Relaxed structures from a DFT study of F at the coincidence interface of Cu(111) with Ta-terminated WC-type TaN(0001)

They can include metastable forms and reference structures, such as a clean host or a free molecule. Learned potentials proposed many of the starting structures, and made any amorphous part.

A periodic cell (Cu83FN27Ta36), relaxed in r2SCAN with the first 30 atoms held:
147
Lattice="7.5849 4.3791 0 -7.5849 4.3791 0 0 0 25.7241" pbc="T T T"
N 2.486 1.462 21.23
N -0.05 2.927 21.23
N 5.007 2.927 21.23
N -2.579 4.377 21.23
N 2.478 4.377 21.23
N 7.535 4.377 21.23
N -0.042 5.841 21.23
N 5.015 5.841 21.23
N 2.478 7.306 21.23
Ta -0.865 1.463 22.699
Ta -3.431 2.9 22.699
Ta 1.626 2.899 22.699
Ta -5.96 4.403 22.699
Ta -0.904 4.404 22.699
Ta 4.153 4.404 22.699
Ta -3.393 5.842 22.699
Ta 1.664 5.842 22.699
Ta -0.902 7.279 22.699
Cu -1.906 1.466 25.014
Cu 0.795 1.462 24.975
Cu -5.442 3.501 25.014
Cu -0.385 3.5 25.014
Cu 4.672 3.501 25.014
Cu -2.908 3.8 25.014
Cu 2.149 3.8 25.014
Cu -4.434 5.844 25.014
Cu -1.733 5.841 24.975
Cu 0.622 5.845 25.014
Cu 3.324 5.841 24.975
Cu -0.38 8.179 25.014
Cu -0.471 0.773 1.364
Cu -4.211 2.919 1.366
Cu -1.723 2.923 1.361
Cu 0.846 2.917 1.363
Cu 3.335 2.924 1.358
Cu -5.538 5.081 1.368
Cu -0.484 5.081 1.366
Cu 4.573 5.083 1.367
Cu -3.001 5.151 1.367
Cu 2.056 5.152 1.365
Cu -1.682 7.296 1.363
Cu 0.807 7.303 1.359
Cu -2.973 2.189 3.434
Cu -0.445 2.202 3.428
Cu 2.085 2.188 3.429
Cu -6.776 4.382 3.431
Cu -4.241 4.385 3.431
Cu -1.724 4.383 3.432
Cu 0.814 4.384 3.42
Cu 3.335 4.383 3.427
Cu 5.874 4.386 3.42
Cu -2.974 6.582 3.429
Cu -0.444 6.568 3.425
Cu 2.084 6.582 3.431
Cu -1.693 1.469 5.493
Cu 0.825 1.47 5.483
Cu -5.493 3.656 5.497
Cu -2.966 3.653 5.501
Cu -0.439 3.66 5.491
Cu 2.089 3.66 5.488
Cu 4.621 3.67 5.487
Cu 0.828 5.844 5.489
Cu 3.356 5.844 5.489
Cu -4.221 5.853 5.496
Cu -1.696 5.852 5.482
Cu -0.437 8.033 5.492
Cu 0.826 2.932 7.546
Cu -5.493 5.129 7.514
Cu -2.934 5.108 7.537
Cu -1.703 7.313 7.543
Cu -0.417 0.729 7.558
Cu -4.229 2.925 7.556
Cu -1.697 2.931 7.572
Cu 3.367 2.941 7.551
Cu -0.426 5.126 7.551
Cu 2.105 5.115 7.555
Cu 4.638 5.138 7.559
Cu 0.843 7.305 7.563
Cu -0.449 2.15 9.632
Cu -2.992 2.251 9.626
Cu 2.034 2.308 9.626
Cu -6.726 4.369 9.63
Cu -1.622 4.385 9.624
Cu 0.844 4.388 9.628
Cu 3.427 4.401 9.623
Cu 5.908 4.376 9.631
F -4.443 4.85 9.649
Cu 2.086 6.523 9.629
Cu -2.915 6.568 9.606
Cu -0.439 6.598 9.62
Cu -1.862 1.437 11.684
Cu -0.309 3.501 11.713
Cu 4.742 3.478 11.719
Cu -2.823 3.742 11.713
Cu 2.222 3.763 11.707
Cu -4.348 5.769 11.697
Cu -1.684 5.811 11.741
Cu 0.675 5.823 11.687
Cu 3.374 5.82 11.737
Cu -0.314 8.175 11.718
Cu 0.859 1.461 11.759
Cu -5.387 3.462 11.75
Ta -0.869 1.458 14.018
Ta -3.441 2.903 14.016
Ta 1.616 2.901 14.015
Ta -5.966 4.398 14.022
Ta -0.905 4.399 14.02
Ta 4.153 4.403 14.021
Ta -3.396 5.841 14.008
Ta 1.664 5.837 14.017
Ta -0.91 7.28 14.023
N 2.481 1.462 15.485
N -0.054 2.925 15.487
N 5.002 2.927 15.486
N -2.582 4.378 15.485
N 2.475 4.376 15.487
N 7.529 4.375 15.488
N -0.046 5.839 15.486
N 5.012 5.841 15.486
N 2.474 7.303 15.487
Ta -0.894 1.461 16.911
Ta -3.421 2.922 16.91
Ta 1.636 2.921 16.91
Ta -5.95 4.38 16.911
Ta -0.893 4.38 16.911
Ta 4.164 4.38 16.911
Ta -3.422 5.841 16.909
Ta 1.635 5.84 16.911
Ta -0.893 7.3 16.912
N 2.48 1.462 18.357
N -0.049 2.922 18.358
N 5.007 2.921 18.358
N -2.578 4.381 18.358
N 2.478 4.381 18.358
N 7.535 4.381 18.359
N -0.049 5.84 18.359
N 5.008 5.841 18.358
N 2.479 7.301 18.358
Ta -0.891 1.462 19.806
Ta -3.419 2.922 19.806
Ta 1.637 2.922 19.806
Ta -5.947 4.381 19.806
Ta -0.891 4.381 19.806
Ta 4.166 4.381 19.806
Ta -3.42 5.841 19.805
Ta 1.637 5.841 19.806
Ta -0.891 7.301 19.806

A slab (Cu84FN27Ta36), relaxed in r2SCAN with the first 30 atoms held:
148
Lattice="7.5849 4.3791 0 -7.5849 4.3791 0 0 0 36.35" pbc="T T F"
N 2.486 1.462 13.709
N -0.051 2.927 13.709
N 5.006 2.927 13.709
N -2.579 4.377 13.709
N 2.478 4.377 13.709
N 7.534 4.377 13.709
N -0.042 5.842 13.709
N 5.014 5.842 13.709
N 2.478 7.306 13.709
Ta -0.865 1.463 15.178
Ta -3.431 2.9 15.178
Ta 1.625 2.899 15.178
Ta -5.961 4.404 15.178
Ta -0.904 4.404 15.178
Ta 4.153 4.404 15.178
Ta -3.393 5.842 15.178
Ta 1.663 5.842 15.178
Ta -0.903 7.279 15.178
Cu -1.906 1.466 17.493
Cu 0.795 1.462 17.453
Cu -5.442 3.501 17.493
Cu -0.385 3.501 17.493
Cu 4.671 3.501 17.493
Cu -2.908 3.8 17.493
Cu 2.148 3.8 17.493
Cu -4.435 5.845 17.493
Cu -1.733 5.841 17.453
Cu 0.622 5.845 17.493
Cu 3.323 5.841 17.453
Cu -0.38 8.179 17.493
F 7.538 4.38 5.133
Ta -0.911 1.498 6.494
Ta -3.418 2.924 6.508
Ta 1.649 2.941 6.508
Ta -5.906 4.382 6.495
Ta -0.892 4.382 6.508
Ta 4.145 4.382 6.508
Ta -3.418 5.839 6.508
Ta 1.648 5.823 6.508
Ta -0.911 7.265 6.495
N 7.537 4.382 7.938
N 2.485 1.457 7.967
N -0.055 2.923 7.967
N 5.011 2.915 7.967
N -2.576 4.382 7.978
N 2.48 4.382 7.973
N -0.055 5.84 7.967
N 5.011 5.848 7.966
N 2.485 7.307 7.967
Ta -0.89 1.462 9.382
Ta -3.418 2.924 9.392
Ta 1.636 2.919 9.388
Ta -5.947 4.382 9.382
Ta -0.892 4.382 9.392
Ta 4.17 4.382 9.388
Ta -3.418 5.84 9.392
Ta 1.636 5.845 9.388
Ta -0.89 7.301 9.382
N 2.479 1.461 10.836
N -0.048 2.921 10.836
N 5.01 2.923 10.836
N -2.576 4.382 10.84
N 2.48 4.381 10.834
N 7.537 4.381 10.831
N -0.048 5.843 10.836
N 5.011 5.841 10.836
N 2.479 7.302 10.836
Ta -0.891 1.462 12.283
Ta -3.419 2.922 12.285
Ta 1.638 2.922 12.285
Ta -5.947 4.381 12.283
Ta -0.89 4.381 12.285
Ta 4.166 4.381 12.284
Ta -3.419 5.841 12.285
Ta 1.638 5.841 12.284
Ta -0.89 7.302 12.283
Cu -0.486 0.769 19.571
Cu -4.224 2.915 19.572
Cu -1.736 2.922 19.564
Cu 0.832 2.915 19.572
Cu 3.321 2.922 19.564
Cu -5.553 5.08 19.572
Cu -3.014 5.149 19.571
Cu -0.496 5.08 19.572
Cu 2.042 5.149 19.571
Cu 4.56 5.08 19.572
Cu -1.696 7.295 19.571
Cu 0.793 7.301 19.564
Cu -2.999 2.184 21.638
Cu -0.471 2.198 21.638
Cu 2.058 2.184 21.638
Cu -6.804 4.378 21.638
Cu -4.268 4.381 21.634
Cu -1.748 4.378 21.638
Cu 0.789 4.381 21.634
Cu 3.309 4.378 21.638
Cu 5.845 4.381 21.634
Cu -3 6.577 21.637
Cu -0.47 6.563 21.638
Cu 2.057 6.577 21.638
Cu -1.741 1.46 23.702
Cu 0.786 1.46 23.701
Cu -3.008 3.649 23.703
Cu 2.049 3.649 23.703
Cu -5.535 3.651 23.703
Cu -0.478 3.651 23.703
Cu 4.579 3.651 23.703
Cu -4.269 5.839 23.702
Cu -1.742 5.839 23.701
Cu 0.788 5.839 23.702
Cu 3.315 5.839 23.701
Cu -0.479 8.028 23.703
Cu -0.478 0.73 25.768
Cu -4.271 2.92 25.768
Cu -1.743 2.92 25.768
Cu 0.785 2.92 25.768
Cu 3.314 2.92 25.768
Cu -5.535 5.11 25.768
Cu -3.007 5.109 25.768
Cu -0.479 5.11 25.768
Cu 2.05 5.11 25.768
Cu 4.578 5.11 25.768
Cu -1.743 7.299 25.768
Cu 0.785 7.299 25.768
Cu -3.005 2.192 27.828
Cu -0.476 2.191 27.828
Cu 2.051 2.192 27.828
Cu -6.798 4.381 27.827
Cu -4.269 4.381 27.827
Cu -1.741 4.381 27.827
Cu 0.787 4.381 27.827
Cu 3.316 4.381 27.827
Cu 5.844 4.381 27.827
Cu -3.005 6.57 27.828
Cu -0.477 6.571 27.828
Cu 2.052 6.57 27.828
Cu -1.742 1.461 29.869
Cu 0.786 1.461 29.87
Cu -5.534 3.65 29.869
Cu -3.007 3.65 29.868
Cu -0.478 3.651 29.869
Cu 2.05 3.651 29.868
Cu 4.579 3.65 29.869
Cu -4.27 5.84 29.869
Cu -1.742 5.84 29.87
Cu 0.786 5.84 29.869
Cu 3.315 5.84 29.87
Cu -0.478 8.03 29.868

A slab (Cu84FN27Ta36), relaxed in r2SCAN with the first 30 atoms held:
148
Lattice="7.5849 4.3791 0 -7.5849 4.3791 0 0 0 36.35" pbc="T T F"
N 2.486 1.462 13.709
N -0.051 2.927 13.709
N 5.006 2.927 13.709
N -2.579 4.377 13.709
N 2.478 4.377 13.709
N 7.534 4.377 13.709
N -0.042 5.842 13.709
N 5.014 5.842 13.709
N 2.478 7.306 13.709
Ta -0.865 1.463 15.178
Ta -3.431 2.9 15.178
Ta 1.625 2.899 15.178
Ta -5.961 4.404 15.178
Ta -0.904 4.404 15.178
Ta 4.153 4.404 15.178
Ta -3.393 5.842 15.178
Ta 1.663 5.842 15.178
Ta -0.903 7.279 15.178
Cu -1.906 1.466 17.493
Cu 0.795 1.462 17.453
Cu -5.442 3.501 17.493
Cu -0.385 3.501 17.493
Cu 4.671 3.501 17.493
Cu -2.908 3.8 17.493
Cu 2.148 3.8 17.493
Cu -4.435 5.845 17.493
Cu -1.733 5.841 17.453
Cu 0.622 5.845 17.493
Cu 3.323 5.841 17.453
Cu -0.38 8.179 17.493
F -4.26 4.382 4.983
Ta -0.886 1.469 6.505
Ta -3.423 2.93 6.465
Ta 1.629 2.938 6.526
Ta -5.938 4.382 6.465
Ta -0.871 4.382 6.526
Ta 4.159 4.382 6.505
Ta -3.423 5.833 6.465
Ta 1.629 5.825 6.526
Ta -0.887 7.295 6.505
N 2.479 1.466 7.968
N -0.048 2.921 7.984
N 5.007 2.918 7.956
N -2.572 4.382 7.968
N 2.482 4.382 7.985
N 7.542 4.382 7.956
N -0.048 5.843 7.984
N 5.007 5.845 7.956
N 2.479 7.298 7.968
Ta -0.891 1.461 9.386
Ta -3.418 2.921 9.376
Ta 1.639 2.921 9.395
Ta -5.948 4.382 9.376
Ta -0.892 4.382 9.395
Ta 4.168 4.382 9.386
Ta -3.418 5.842 9.376
Ta 1.639 5.843 9.395
Ta -0.891 7.302 9.386
N 2.482 1.46 10.834
N -0.049 2.92 10.841
N 5.008 2.921 10.835
N -2.579 4.382 10.834
N 2.483 4.381 10.841
N 7.539 4.382 10.835
N -0.048 5.844 10.841
N 5.008 5.843 10.835
N 2.482 7.304 10.834
Ta -0.891 1.462 12.284
Ta -3.419 2.922 12.282
Ta 1.638 2.922 12.286
Ta -5.946 4.381 12.282
Ta -0.891 4.381 12.286
Ta 4.167 4.381 12.284
Ta -3.419 5.841 12.282
Ta 1.638 5.842 12.286
Ta -0.89 7.302 12.284
Cu -0.487 0.772 19.572
Cu -4.226 2.919 19.573
Cu -1.737 2.925 19.566
Cu 0.831 2.919 19.574
Cu 3.32 2.925 19.566
Cu -5.554 5.084 19.573
Cu -0.497 5.084 19.573
Cu 4.559 5.084 19.573
Cu -3.016 5.152 19.572
Cu 2.041 5.152 19.572
Cu -1.697 7.298 19.573
Cu 0.791 7.304 19.566
Cu -3 2.19 21.641
Cu -0.473 2.203 21.64
Cu 2.056 2.19 21.641
Cu -6.806 4.384 21.641
Cu -4.27 4.387 21.637
Cu -1.749 4.384 21.641
Cu 0.787 4.387 21.637
Cu 3.308 4.384 21.641
Cu 5.844 4.387 21.637
Cu -3.001 6.582 21.64
Cu -0.472 6.569 21.641
Cu 2.055 6.583 21.64
Cu -1.742 1.468 23.706
Cu 0.785 1.468 23.705
Cu -5.536 3.659 23.707
Cu -3.009 3.657 23.707
Cu -0.48 3.659 23.707
Cu 2.047 3.657 23.707
Cu 4.577 3.659 23.707
Cu -4.271 5.847 23.707
Cu -1.744 5.847 23.705
Cu 0.786 5.847 23.706
Cu 3.313 5.847 23.705
Cu -0.481 8.036 23.707
Cu -0.481 0.741 25.773
Cu -4.273 2.93 25.773
Cu -1.745 2.93 25.773
Cu 0.783 2.93 25.773
Cu 3.312 2.93 25.773
Cu -5.538 5.12 25.773
Cu -3.009 5.12 25.773
Cu -0.481 5.12 25.773
Cu 2.048 5.12 25.773
Cu 4.576 5.12 25.773
Cu -1.745 7.309 25.773
Cu 0.783 7.309 25.773
Cu -3.008 2.203 27.834
Cu -0.479 2.203 27.834
Cu 2.049 2.203 27.834
Cu -6.8 4.392 27.833
Cu -4.272 4.393 27.833
Cu -1.744 4.392 27.833
Cu 0.785 4.393 27.833
Cu 3.313 4.392 27.833
Cu 5.841 4.393 27.833
Cu -3.008 6.582 27.834
Cu -0.48 6.582 27.834
Cu 2.049 6.582 27.834
Cu -1.745 1.473 29.875
Cu 0.783 1.473 29.875
Cu -5.538 3.663 29.874
Cu -3.01 3.663 29.874
Cu -0.481 3.663 29.875
Cu 2.047 3.663 29.874
Cu 4.575 3.663 29.875
Cu -4.274 5.852 29.875
Cu -1.745 5.852 29.875
Cu 0.783 5.852 29.875
Cu 3.311 5.852 29.875
Cu -0.482 8.042 29.874

A slab (Cu84FN27Ta36), relaxed in r2SCAN with the first 30 atoms held:
148
Lattice="7.5849 4.3791 0 -7.5849 4.3791 0 0 0 36.35" pbc="T T F"
N 2.486 1.462 13.709
N -0.051 2.927 13.709
N 5.006 2.927 13.709
N -2.579 4.377 13.709
N 2.478 4.377 13.709
N 7.534 4.377 13.709
N -0.042 5.842 13.709
N 5.014 5.842 13.709
N 2.478 7.306 13.709
Ta -0.865 1.463 15.178
Ta -3.431 2.9 15.178
Ta 1.625 2.899 15.178
Ta -5.961 4.404 15.178
Ta -0.904 4.404 15.178
Ta 4.153 4.404 15.178
Ta -3.393 5.842 15.178
Ta 1.663 5.842 15.178
Ta -0.903 7.279 15.178
Cu -1.906 1.466 17.493
Cu 0.795 1.462 17.453
Cu -5.442 3.501 17.493
Cu -0.385 3.501 17.493
Cu 4.671 3.501 17.493
Cu -2.908 3.8 17.493
Cu 2.148 3.8 17.493
Cu -4.435 5.845 17.493
Cu -1.733 5.841 17.453
Cu 0.622 5.845 17.493
Cu 3.323 5.841 17.453
Cu -0.38 8.179 17.493
F 1.637 2.918 4.411
Ta 1.638 2.922 6.287
Ta -0.921 1.448 6.515
Ta -3.419 2.922 6.492
Ta -5.944 4.348 6.515
Ta -0.921 4.396 6.515
Ta 4.194 4.401 6.515
Ta -3.391 5.822 6.515
Ta 1.64 5.875 6.515
Ta -0.89 7.301 6.531
N 2.482 1.459 7.956
N -0.052 2.922 7.956
N 5.01 2.922 7.982
N -2.572 4.389 7.975
N 2.482 4.385 7.956
N 7.536 4.381 7.982
N -0.048 5.843 7.982
N 5.013 5.835 7.975
N 2.472 7.301 7.975
Ta -0.888 1.464 9.389
Ta -3.419 2.922 9.388
Ta 1.638 2.922 9.358
Ta -5.947 4.385 9.389
Ta -0.888 4.38 9.389
Ta 4.163 4.38 9.389
Ta -3.422 5.843 9.389
Ta 1.638 5.838 9.389
Ta -0.89 7.301 9.399
N 2.479 1.466 10.832
N -0.044 2.922 10.832
N 5.007 2.922 10.841
N -2.577 4.38 10.838
N 2.478 4.378 10.832
N 7.538 4.383 10.841
N -0.047 5.84 10.841
N 5.008 5.843 10.838
N 2.482 7.301 10.838
Ta -0.89 1.463 12.284
Ta -3.419 2.922 12.285
Ta 1.638 2.922 12.277
Ta -5.946 4.382 12.284
Ta -0.89 4.381 12.284
Ta 4.166 4.381 12.284
Ta -3.42 5.841 12.284
Ta 1.638 5.841 12.284
Ta -0.89 7.301 12.287
Cu -0.482 0.769 19.571
Cu -4.221 2.915 19.571
Cu -1.732 2.921 19.564
Cu 0.836 2.915 19.571
Cu 3.324 2.921 19.564
Cu -5.549 5.08 19.572
Cu -3.011 5.148 19.571
Cu -0.493 5.08 19.572
Cu 2.046 5.148 19.571
Cu 4.564 5.08 19.572
Cu -1.692 7.294 19.571
Cu 0.796 7.301 19.564
Cu -2.992 2.184 21.638
Cu -0.465 2.197 21.637
Cu 2.065 2.184 21.638
Cu -6.797 4.378 21.638
Cu -4.261 4.381 21.633
Cu -1.741 4.378 21.638
Cu 0.795 4.381 21.633
Cu 3.316 4.378 21.638
Cu 5.852 4.38 21.633
Cu -2.993 6.576 21.637
Cu -0.464 6.563 21.638
Cu 2.064 6.576 21.637
Cu -1.731 1.459 23.702
Cu 0.796 1.459 23.701
Cu -2.998 3.648 23.703
Cu 2.059 3.648 23.703
Cu -5.525 3.65 23.703
Cu -0.468 3.65 23.703
Cu 4.588 3.65 23.703
Cu -4.259 5.838 23.702
Cu -1.732 5.838 23.701
Cu 0.798 5.838 23.702
Cu 3.324 5.838 23.701
Cu -0.469 8.027 23.703
Cu -0.466 0.73 25.767
Cu -4.259 2.919 25.768
Cu -1.731 2.919 25.767
Cu 0.798 2.919 25.768
Cu 3.326 2.919 25.767
Cu -5.523 5.109 25.768
Cu -2.995 5.109 25.767
Cu -0.467 5.109 25.768
Cu 2.062 5.109 25.767
Cu 4.59 5.109 25.768
Cu -1.731 7.298 25.768
Cu 0.798 7.298 25.767
Cu -2.991 2.191 27.827
Cu -0.463 2.19 27.827
Cu 2.065 2.191 27.827
Cu -6.784 4.38 27.827
Cu -4.255 4.38 27.826
Cu -1.727 4.38 27.827
Cu 0.801 4.38 27.826
Cu 3.33 4.38 27.827
Cu 5.858 4.38 27.826
Cu -2.991 6.569 27.827
Cu -0.463 6.57 27.827
Cu 2.066 6.569 27.827
Cu -1.728 1.46 29.868
Cu 0.801 1.46 29.869
Cu -5.52 3.649 29.868
Cu -2.992 3.649 29.868
Cu -0.463 3.65 29.868
Cu 2.064 3.649 29.868
Cu 4.593 3.649 29.868
Cu -4.256 5.839 29.868
Cu -1.728 5.839 29.869
Cu 0.801 5.839 29.868
Cu 3.329 5.839 29.869
Cu -0.464 8.029 29.868

A slab (Cu84FN27Ta36), relaxed in r2SCAN with the first 30 atoms held:
148
Lattice="7.5849 4.3791 0 -7.5849 4.3791 0 0 0 36.35" pbc="T T F"
N 2.486 1.462 13.709
N -0.051 2.927 13.709
N 5.006 2.927 13.709
N -2.579 4.377 13.709
N 2.478 4.377 13.709
N 7.534 4.377 13.709
N -0.042 5.842 13.709
N 5.014 5.842 13.709
N 2.478 7.306 13.709
Ta -0.865 1.463 15.178
Ta -3.431 2.9 15.178
Ta 1.625 2.899 15.178
Ta -5.961 4.404 15.178
Ta -0.904 4.404 15.178
Ta 4.153 4.404 15.178
Ta -3.393 5.842 15.178
Ta 1.663 5.842 15.178
Ta -0.903 7.279 15.178
Cu -1.906 1.466 17.493
Cu 0.795 1.462 17.453
Cu -5.442 3.501 17.493
Cu -0.385 3.501 17.493
Cu 4.671 3.501 17.493
Cu -2.908 3.8 17.493
Cu 2.148 3.8 17.493
Cu -4.435 5.845 17.493
Cu -1.733 5.841 17.453
Cu 0.622 5.845 17.493
Cu 3.323 5.841 17.453
Cu -0.38 8.179 17.493
Ta -0.891 1.462 6.5
Ta -3.419 2.922 6.5
Ta 1.638 2.922 6.5
Ta -5.947 4.382 6.5
Ta -0.89 4.382 6.5
Ta 4.166 4.382 6.5
Ta -3.419 5.841 6.5
Ta 1.638 5.841 6.5
Ta -0.89 7.301 6.5
N 2.481 1.462 7.971
N -0.048 2.922 7.971
N 5.009 2.922 7.971
N -2.576 4.382 7.971
N 2.48 4.382 7.971
N 7.537 4.382 7.971
N -0.048 5.842 7.971
N 5.009 5.842 7.971
N 2.48 7.301 7.971
Ta -0.891 1.462 9.386
Ta -3.419 2.922 9.386
Ta 1.638 2.922 9.386
Ta -5.947 4.382 9.386
Ta -0.89 4.382 9.386
Ta 4.166 4.382 9.386
Ta -3.419 5.841 9.386
Ta 1.638 5.841 9.386
Ta -0.89 7.301 9.386
N 2.481 1.462 10.837
N -0.048 2.922 10.837
N 5.009 2.922 10.837
N -2.576 4.382 10.837
N 2.48 4.381 10.837
N 7.537 4.381 10.837
N -0.047 5.842 10.837
N 5.009 5.841 10.837
N 2.48 7.301 10.837
Ta -0.891 1.462 12.284
Ta -3.419 2.922 12.284
Ta 1.638 2.922 12.284
Ta -5.947 4.381 12.284
Ta -0.89 4.381 12.284
Ta 4.166 4.381 12.284
Ta -3.419 5.841 12.284
Ta 1.638 5.841 12.284
Ta -0.89 7.301 12.284
Cu -0.482 0.771 19.571
Cu -4.221 2.916 19.57
Cu -1.732 2.923 19.564
Cu 0.836 2.916 19.571
Cu 3.325 2.923 19.564
Cu -5.549 5.081 19.574
Cu -3.011 5.15 19.571
Cu -0.493 5.081 19.57
Cu 2.046 5.149 19.571
Cu 4.564 5.081 19.57
Cu -1.692 7.296 19.571
Cu 0.797 7.302 19.563
Cu -2.992 2.186 21.637
Cu -0.464 2.2 21.638
Cu 2.066 2.188 21.639
Cu -6.798 4.38 21.639
Cu -4.259 4.382 21.635
Cu -1.74 4.381 21.637
Cu 0.795 4.383 21.633
Cu 3.317 4.38 21.637
Cu 5.852 4.384 21.631
Cu -2.992 6.579 21.637
Cu -0.462 6.565 21.636
Cu 2.064 6.579 21.638
Cu -1.729 1.462 23.701
Cu 0.798 1.462 23.7
Cu -5.524 3.656 23.702
Cu -2.993 3.65 23.705
Cu -0.466 3.654 23.702
Cu 2.06 3.656 23.705
Cu 4.589 3.654 23.702
Cu -4.258 5.841 23.701
Cu -1.731 5.842 23.7
Cu 0.798 5.843 23.701
Cu 3.326 5.843 23.7
Cu -0.472 8.029 23.704
Cu -0.46 0.733 25.765
Cu -4.258 2.929 25.766
Cu -1.719 2.918 25.773
Cu 0.803 2.921 25.766
Cu 3.324 2.921 25.765
Cu -5.521 5.114 25.772
Cu -2.997 5.111 25.765
Cu -0.465 5.114 25.762
Cu 2.064 5.124 25.773
Cu 4.592 5.114 25.762
Cu -1.738 7.298 25.774
Cu 0.8 7.308 25.765
Cu -2.992 2.195 27.81
Cu -0.445 2.186 27.846
Cu 2.066 2.188 27.848
Cu -6.776 4.389 27.848
Cu -4.262 4.39 27.847
Cu -1.727 4.386 27.809
Cu 0.801 4.385 27.809
Cu 3.331 4.383 27.809
Cu 5.859 4.387 27.809
Cu -3.007 6.564 27.845
Cu -0.461 6.575 27.81
Cu 2.067 6.594 27.846
Cu -2.957 3.635 29.837
Cu 2.065 3.694 29.838
Cu -0.496 8.015 29.836
Cu -1.74 1.459 29.857
Cu 0.74 1.502 29.915
Cu -5.518 3.582 29.912
Cu -0.464 3.67 29.857
Cu 4.597 3.67 29.856
Cu -1.712 5.838 29.857
Cu 0.79 5.835 29.857
Cu 3.343 5.835 29.858
Cu -4.191 5.881 29.911
F -5.516 5.112 31.281

A slab (Cu83FN27Ta36), relaxed in r2SCAN with the first 30 atoms held:
147
Lattice="7.5849 4.3791 0 -7.5849 4.3791 0 0 0 36.35" pbc="T T F"
N 2.486 1.462 13.709
N -0.051 2.927 13.709
N 5.006 2.927 13.709
N -2.579 4.377 13.709
N 2.478 4.377 13.709
N 7.534 4.377 13.709
N -0.042 5.842 13.709
N 5.014 5.842 13.709
N 2.478 7.306 13.709
Ta -0.865 1.463 15.178
Ta -3.431 2.9 15.178
Ta 1.625 2.899 15.178
Ta -5.961 4.404 15.178
Ta -0.904 4.404 15.178
Ta 4.153 4.404 15.178
Ta -3.393 5.842 15.178
Ta 1.663 5.842 15.178
Ta -0.903 7.279 15.178
Cu -1.906 1.466 17.493
Cu 0.795 1.462 17.453
Cu -5.442 3.501 17.493
Cu -0.385 3.501 17.493
Cu 4.671 3.501 17.493
Cu -2.908 3.8 17.493
Cu 2.148 3.8 17.493
Cu -4.435 5.845 17.493
Cu -1.733 5.841 17.453
Cu 0.622 5.845 17.493
Cu 3.323 5.841 17.453
Cu -0.38 8.179 17.493
F 1.636 2.908 4.411
Ta 1.638 2.921 6.288
Ta -0.921 1.447 6.515
Ta -3.419 2.922 6.492
Ta -5.944 4.347 6.515
Ta -0.921 4.396 6.515
Ta 4.193 4.401 6.515
Ta -3.391 5.822 6.515
Ta 1.641 5.875 6.516
Ta -0.89 7.301 6.531
N 2.482 1.459 7.956
N -0.052 2.922 7.956
N 5.01 2.922 7.982
N -2.572 4.389 7.976
N 2.482 4.385 7.957
N 7.536 4.38 7.982
N -0.048 5.842 7.982
N 5.013 5.834 7.975
N 2.472 7.301 7.975
Ta -0.888 1.464 9.389
Ta -3.419 2.922 9.388
Ta 1.638 2.922 9.358
Ta -5.947 4.385 9.389
Ta -0.888 4.38 9.389
Ta 4.163 4.38 9.389
Ta -3.422 5.843 9.389
Ta 1.638 5.838 9.389
Ta -0.89 7.301 9.399
N 2.479 1.466 10.832
N -0.044 2.922 10.832
N 5.007 2.922 10.841
N -2.577 4.38 10.838
N 2.478 4.378 10.832
N 7.538 4.383 10.841
N -0.047 5.84 10.841
N 5.008 5.843 10.838
N 2.482 7.301 10.838
Ta -0.89 1.463 12.284
Ta -3.419 2.922 12.285
Ta 1.638 2.922 12.277
Ta -5.946 4.382 12.284
Ta -0.89 4.38 12.284
Ta 4.166 4.381 12.284
Ta -3.42 5.841 12.284
Ta 1.638 5.841 12.285
Ta -0.89 7.301 12.287
Cu -0.483 0.771 19.57
Cu -4.221 2.917 19.57
Cu -1.732 2.923 19.563
Cu 0.836 2.916 19.571
Cu 3.324 2.923 19.564
Cu -5.548 5.082 19.572
Cu -3.01 5.15 19.57
Cu -0.492 5.081 19.572
Cu 4.564 5.081 19.573
Cu 2.046 5.15 19.572
Cu -1.692 7.295 19.57
Cu 0.796 7.303 19.563
Cu -2.992 2.187 21.637
Cu -0.465 2.2 21.637
Cu 2.066 2.188 21.64
Cu -6.797 4.382 21.637
Cu -4.26 4.386 21.633
Cu -1.739 4.38 21.637
Cu 0.797 4.383 21.636
Cu 3.316 4.381 21.64
Cu 5.853 4.383 21.632
Cu -2.992 6.58 21.637
Cu -0.461 6.566 21.637
Cu 2.065 6.58 21.637
Cu -1.732 1.462 23.698
Cu 0.796 1.466 23.702
Cu -5.523 3.659 23.699
Cu -2.996 3.652 23.7
Cu -0.466 3.653 23.704
Cu 2.06 3.653 23.71
Cu 4.589 3.654 23.704
Cu -4.256 5.844 23.704
Cu -1.728 5.842 23.697
Cu 0.801 5.843 23.704
Cu 3.324 5.843 23.702
Cu -0.468 8.033 23.7
Cu -0.467 0.737 25.762
Cu -4.259 2.929 25.762
Cu -1.729 2.921 25.762
Cu 0.803 2.927 25.777
Cu 3.327 2.927 25.777
Cu -5.521 5.124 25.766
Cu -2.988 5.117 25.762
Cu -0.457 5.112 25.766
Cu 2.065 5.113 25.777
Cu 4.586 5.112 25.767
Cu -1.727 7.301 25.763
Cu 0.803 7.307 25.762
Cu -2.991 2.194 27.813
Cu -0.453 2.202 27.823
Cu -6.781 4.388 27.812
Cu -4.257 4.389 27.812
Cu -1.723 4.387 27.812
Cu 5.856 4.388 27.812
Cu -2.999 6.581 27.823
Cu -0.462 6.573 27.813
Cu 2.066 6.566 27.823
Cu 2.066 2.221 27.862
Cu 0.823 4.375 27.862
Cu 3.311 4.375 27.861
Cu 0.788 1.446 29.834
Cu -0.488 3.655 29.833
Cu 4.617 3.655 29.834
Cu -4.242 5.827 29.835
Cu 0.79 5.869 29.835
Cu 3.34 5.867 29.834
Cu -1.73 1.465 29.861
Cu -5.52 3.66 29.861
Cu -2.992 3.657 29.867
Cu -1.725 5.845 29.862
Cu -0.464 8.036 29.867
